Relaxed surfaces of Mg2SnSiP4 (I-4)

Miller indices refer to the conventional cell with roughly a = 5.8 Å, c = 11.0 Å. A slab's termination, or an adsorbate's site, needn't be the most stable one. Unless it was free, the lattice is the bulk crystal's, which may come from another functional.

A (110) slab (6 Mg, 12 P, 3 Si and 3 Sn atoms), relaxed in r2SCAN+rVV10 with the first 8 atoms held:
24
Lattice="6.7899 0 0 -1.8616 6.5298 0 0 0 24.728" pbc="T T F"
Si 3.395 0 11.254
P 5.523 0.733 11.258
Mg -0.931 3.265 11.254
P 1.412 4.283 11.25
P 2.39 0.754 13.121
Sn 0 0 13.299
Mg 2.464 3.265 13.299
P 4.858 4.025 13.478
P 5.827 0.944 6.853
P 1.281 3.842 7.063
Mg 1.754 6.367 7.467
Si -0.665 2.906 7.613
P 4.865 4.08 9.001
Mg 6.738 0.093 9.088
Sn 2.484 3.264 9.194
P 2.356 0.77 9.424
P 5.731 1.024 15.331
Mg 3.379 0.038 15.41
Si 5.843 3.279 15.376
P 1.187 4.038 15.388
Sn 2.68 2.875 17.002
Mg -1.595 6.399 17.108
P 4.945 3.881 17.331
P 2.53 0.634 17.782

A (100) slab (8 Mg, 16 P, 4 Si and 4 Sn atoms), relaxed in r2SCAN+rVV10:
32
Lattice="5.7847 0 0 0 10.8391 0 0 0 25.6426" pbc="T T F"
P 4.709 8.628 7.112
P 0.812 7.343 7.18
Sn 5.394 5.3 8.251
Si 2.896 8.01 8.548
Mg 5.539 10.451 8.584
Mg 3.34 3.442 9.005
P 1.695 9.494 9.765
P 4.031 6.666 9.93
P 4.547 1.463 10.007
P 1.181 4.146 10.004
Mg 5.75 8.069 11.194
Si 0.064 2.757 11.349
Sn 2.939 0.066 11.399
Mg 2.738 5.374 11.579
P 1.421 1.572 12.677
P 4.445 3.909 12.742
P 4.232 9.329 12.901
P 1.472 6.992 12.966
Mg 0.154 10.793 14.064
Sn 5.738 5.486 14.244
Si 2.828 8.176 14.293
Mg 2.927 2.649 14.448
P 4.13 6.883 15.636
P 1.712 9.566 15.639
P 4.646 1.246 15.712
P 1.197 4.075 15.878
Mg 5.338 8.861 16.638
Si 5.781 2.591 17.095
Mg 3.138 5.032 17.059
Sn 3.283 10.719 17.391
P 2.08 1.923 18.462
P 3.968 3.209 18.53

A (102) slab (12 Mg, 24 P, 6 Si and 6 Sn atoms), relaxed in r2SCAN+rVV10 with the first 16 atoms held:
48
Lattice="5.7847 0 0 0 15.8537 0 0 0 24.5234" pbc="T T F"
P 1.575 5.452 11.115
Mg 0 3.447 11.271
Mg 0 7.411 11.271
P 1.323 9.553 11.255
Si 0 11.374 11.271
P 1.318 13.198 11.284
Sn 0 15.338 11.271
P 1.57 1.439 11.431
P 4.467 11.268 13.093
Si 2.892 1.336 13.249
Sn 2.892 5.3 13.249
Mg 2.892 9.263 13.249
Mg 2.892 13.227 13.249
P 4.215 15.37 13.233
P 4.21 3.161 13.261
P 4.462 7.255 13.408
P 1.723 9.663 6.97
P 1.357 1.52 7.109
P 1.51 13.844 7.069
P 1.749 5.588 7.332
Mg 0.343 7.709 7.624
Mg 0.376 11.633 7.612
Sn 0.319 3.642 7.838
Si 0.419 15.493 7.8
Mg 2.852 1.575 9.218
Sn 2.799 9.548 9.175
Mg 2.872 13.469 9.219
P 4.454 15.505 9.153
P 4.147 3.723 9.309
Si 2.89 5.62 9.273
P 4.209 7.424 9.275
P 4.436 11.479 9.454
P 1.521 1.239 15.031
P 1.312 5.328 15.237
P 1.341 8.925 15.247
Sn 0.018 11.022 15.229
Si 5.707 7.135 15.339
Mg 5.772 15.098 15.262
Mg 5.705 3.219 15.354
P 1.499 13.078 15.376
Si 3.265 13.013 16.634
Sn 3.276 1.144 16.788
Mg 3.257 5.136 16.893
Mg 3.233 8.932 16.885
P 4.774 7.057 17.315
P 4.319 11.218 17.27
P 4.295 14.785 17.393
P 4.478 3.015 17.611

A (001) slab (12 Mg, 24 P, 6 Si and 6 Sn atoms), relaxed in r2SCAN+rVV10 with the first 20 atoms held:
48
Lattice="5.7847 0 0 0 11.5695 0 0 0 30.5787" pbc="T T F"
P 1.57 1.318 12.58
P 4.215 4.467 12.58
P 1.57 7.102 12.58
P 4.215 10.252 12.58
Si 2.892 0 13.836
Mg 0 2.892 13.836
Si 2.892 5.785 13.836
Mg 0 8.677 13.836
P 4.21 1.323 15.093
P 1.575 4.462 15.093
P 4.21 7.107 15.093
P 1.575 10.247 15.093
Mg 0 0 16.546
Sn 2.892 2.892 16.546
Mg 0 5.785 16.546
Sn 2.892 8.677 16.546
P 1.323 1.575 17.999
P 4.462 4.21 17.999
P 1.323 7.36 17.999
P 4.462 9.995 17.999
P 1.912 2.373 7.023
P 3.824 3.662 7.12
Si 5.77 2.961 8.35
Mg 2.658 0.459 8.416
Mg 2.991 5.656 8.454
Si 0.816 8.005 8.813
P 1.377 10.037 9.509
P 4.593 1.5 9.642
P 4.578 7.414 9.617
P 1.241 4.281 9.704
Mg 2.919 2.884 11.039
Mg 2.948 8.686 11.087
Sn 0.034 11.518 11.13
Sn 5.759 5.784 11.168
Si 0.04 2.917 19.243
Mg 2.89 0.015 19.31
Mg 2.872 5.83 19.278
Si 5.774 8.649 19.265
P 4.532 1.637 20.523
P 1.224 10 20.524
P 1.291 4.276 20.555
P 4.521 7.337 20.668
Sn 5.021 5.129 21.799
Mg 3.14 9.108 21.82
Mg 2.646 2.581 21.863
Sn 5.774 0.035 22.076
P 2.062 0.769 23.473
P 3.705 10.879 23.474

A (110) slab (10 Mg, 20 P, 5 Si and 5 Sn atoms), relaxed in r2SCAN+rVV10 with the first 16 atoms held:
40
Lattice="6.7899 0 0 -1.8616 6.5298 0 0 0 32.9088" pbc="T T F"
P 2.39 0.754 13.121
Sn 0 0 13.299
Mg 2.464 3.265 13.299
P 4.858 4.025 13.478
Mg 3.395 0 15.345
P 5.737 1.018 15.341
Si -0.931 3.265 15.345
P 1.197 3.998 15.348
P 4.854 4.019 17.211
Mg 0 0 17.39
Sn 2.464 3.265 17.39
P 2.394 0.76 17.568
Si 3.395 0 19.435
P 5.523 0.733 19.439
Mg -0.931 3.265 19.435
P 1.412 4.283 19.431
P 5.828 0.933 6.837
P 1.289 3.826 7.048
Mg 1.762 6.349 7.47
Si -0.655 2.89 7.604
P 4.873 4.065 8.99
Mg 6.755 0.077 9.059
Sn 2.495 3.242 9.177
P 2.367 0.751 9.432
P 5.533 0.716 11.224
P 1.429 4.263 11.234
Mg -0.932 3.273 11.256
Si 1.54 6.512 11.272
P 2.399 0.74 21.322
Mg 2.461 3.272 21.482
Sn -1.856 6.512 21.465
P 4.872 4.007 21.667
P 5.746 1.006 23.507
Mg 3.397 0.021 23.608
Si 5.853 3.261 23.567
P 1.194 4.024 23.58
Sn 2.69 2.858 25.19
Mg -1.581 6.382 25.286
P 4.954 3.865 25.52
P 2.539 0.619 25.973

A (102) slab (18 Mg, 36 P, 9 Si and 9 Sn atoms), relaxed in r2SCAN+rVV10 with the first 24 atoms held:
72
Lattice="5.7847 0 0 0 15.8537 0 0 0 30.4559" pbc="T T F"
P 4.467 11.268 13.093
Si 2.892 1.336 13.249
Sn 2.892 5.3 13.249
Mg 2.892 9.263 13.249
Mg 2.892 13.227 13.249
P 4.215 15.37 13.233
P 4.21 3.161 13.261
P 4.462 7.255 13.408
P 1.575 1.23 15.07
Mg 0 3.189 15.226
P 1.323 5.332 15.21
Si 0 7.153 15.226
P 1.318 8.977 15.239
Sn 0 11.116 15.226
Mg 0 15.079 15.226
P 1.57 13.071 15.386
P 4.467 7.046 17.048
Sn 2.892 1.078 17.204
Mg 2.892 5.042 17.204
Mg 2.892 9.005 17.204
P 4.215 11.148 17.188
Si 2.892 12.969 17.204
P 4.21 14.793 17.216
P 4.462 3.034 17.363
P 1.733 9.638 6.949
P 1.536 13.828 7.049
P 1.385 1.496 7.111
P 1.786 5.552 7.328
Mg 0.376 7.673 7.613
Mg 0.401 11.621 7.597
Si 0.449 15.467 7.808
Sn 0.358 3.61 7.865
Sn 2.816 9.529 9.147
Mg 2.91 1.557 9.194
Mg 2.897 13.465 9.2
P 4.499 15.482 9.172
Si 2.938 5.596 9.258
P 4.237 7.413 9.264
P 4.199 3.707 9.356
P 4.448 11.458 9.428
P 1.605 5.463 11.087
P 1.358 9.558 11.242
Mg 0.056 3.435 11.345
Mg 0.001 7.437 11.27
Si 5.774 11.346 11.253
P 1.337 13.169 11.254
Sn 0.025 15.3 11.317
P 1.603 1.406 11.394
Mg 0.039 10.817 19.145
P 1.613 12.856 19.058
Mg 0.032 14.819 19.136
P 1.325 1.126 19.178
Si 0.002 2.957 19.161
P 1.335 4.765 19.219
Sn 5.765 6.9 19.208
P 1.616 8.814 19.373
P 4.429 2.839 20.962
Mg 2.903 0.842 21.191
P 4.224 6.92 21.217
P 4.271 10.512 21.159
Sn 2.963 12.618 21.184
Mg 2.827 4.808 21.312
Si 2.844 8.729 21.308
P 4.431 14.681 21.283
Si 0.407 14.62 22.552
Sn 0.394 2.749 22.72
Mg 0.37 10.535 22.811
Mg 0.402 6.734 22.856
P 1.453 12.821 23.2
P 1.425 0.537 23.321
P 1.908 8.669 23.281
P 1.604 4.603 23.57
